Relaxed crystal structures

HfNiGe (Pnma), relaxed in r2SCAN:
{"group": "Pnma", "cell": {"a": 6.49, "b": 3.848, "c": 7.27}, "sites": [["Hf", "4c", 0.0184, 0.25, 0.6901], ["Ni", "4c", 0.139, 0.25, 0.0622], ["Ge", "4c", 0.7652, 0.25, 0.115]]}

Th6Ni5Bi8 (I-4), relaxed in r2SCAN:
{"group": "I-4", "cell": {"a": 9.776, "c": 9.797}, "sites": [["Th", "2b", 0, 0, 0.5], ["Th", "2c", 0, 0.5, 0.25], ["Th", "8g", 0.3741, 0.7499, 0.3752], ["Ni", "2d", 0, 0.5, 0.75], ["Ni", "8g", 0.8773, 0.7524, 0.3752], ["Bi", "8g", 0.0833, 0.8314, 0.2031], ["Bi", "8g", 0.3317, 0.0812, 0.4558]]}

Th6Ni5Bi4Sb4 (I-4), relaxed in r2SCAN:
{"group": "I-4", "cell": {"a": 9.679, "c": 9.704}, "sites": [["Th", "2b", 0, 0, 0.5], ["Th", "2c", 0, 0.5, 0.25], ["Th", "8g", 0.3745, 0.7514, 0.3764], ["Ni", "2d", 0, 0.5, 0.75], ["Ni", "8g", 0.8771, 0.7532, 0.3831], ["Bi", "8g", 0.0828, 0.8313, 0.2036], ["Sb", "8g", 0.3304, 0.0797, 0.4536]]}

Th6Ni5Bi5Sb3 (P1), relaxed in r2SCAN:
{"group": "P1", "cell": {"a": 8.418, "b": 8.411, "c": 8.415, "alpha": 109.56, "beta": 109.61, "gamma": 109.37}, "sites": [["Th", "1a", 0.5, 0.5, 0], ["Th", "1a", 0.7523, 0.2556, 0.5019], ["Th", "1a", 0.1258, 0.7519, 0.1259], ["Th", "1a", 0.6247, 0.0052, 0.8798], ["Th", "1a", 0.2476, 0.3747, 0.3787], ["Th", "1a", 1.0018, 0.8737, 0.6265], ["Ni", "1a", 0.2444, 0.7526, 0.5047], ["Ni", "1a", 0.1379, 0.2618, 0.6327], ["Ni", "1a", 0.6339, 0.502, 0.3726], ["Ni", "1a", 0.7399, 0.3732, 0.878], ["Ni", "1a", 0.4954, 0.8677, 0.1187], ["Bi", "1a", 0.0343, 0.2879, 0.9155], ["Bi", "1a", 0.3711, 0.1227, 0.0884], ["Bi", "1a", 0.713, 0.6299, 0.7498], ["Bi", "1a", 0.8791, 0.966, 0.2544], ["Bi", "1a", 0.5368, 0.7894, 0.4153], ["Sb", "1a", 0.3745, 0.1243, 0.5912], ["Sb", "1a", 0.2161, 0.6266, 0.7512], ["Sb", "1a", 0.8773, 0.4683, 0.2514]]}

LuNiBi (F-43m), relaxed in HSE06:
{"group": "F-43m", "cell": {"a": 6.361}, "sites": [["Lu", "4a", 0, 0, 0], ["Ni", "4c", 0.25, 0.25, 0.25], ["Bi", "4b", 0.5, 0.5, 0.5]]}

Hf2Ni2GeSi (P21/m), relaxed in r2SCAN:
{"group": "P2_1/m", "cell": {"a": 6.443, "b": 3.807, "c": 7.231, "beta": 89.61}, "sites": [["Hf", "2e", 0.02, 0.25, 0.6899], ["Hf", "2e", 0.5145, 0.25, 0.8151], ["Ni", "2e", 0.1355, 0.25, 0.0554], ["Ni", "2e", 0.6461, 0.25, 0.4296], ["Si", "2e", 0.7711, 0.25, 0.1117], ["Ge", "2e", 0.2682, 0.25, 0.3829]]}

Th6Ni5Bi5Sb3 (R3m), relaxed in r2SCAN:
{"group": "R3m", "cell": {"a": 9.116, "c": 22.921}, "sites": [["Th", "9b", 0.835, 0.165, 0.1667], ["Th", "9b", 0.1621, 0.8379, 0.3313], ["Ni", "3a", 0, 0, 0.1178], ["Ni", "3a", 0, 0, 0.6308], ["Ni", "9b", 0.1691, 0.8309, 0.4522], ["Bi", "3a", 0, 0, 0.2474], ["Bi", "3a", 0, 0, 0.7483], ["Sb", "9b", 0.8386, 0.1614, 0.4188], ["Bi", "9b", 0.1562, 0.8438, 0.5774]]}
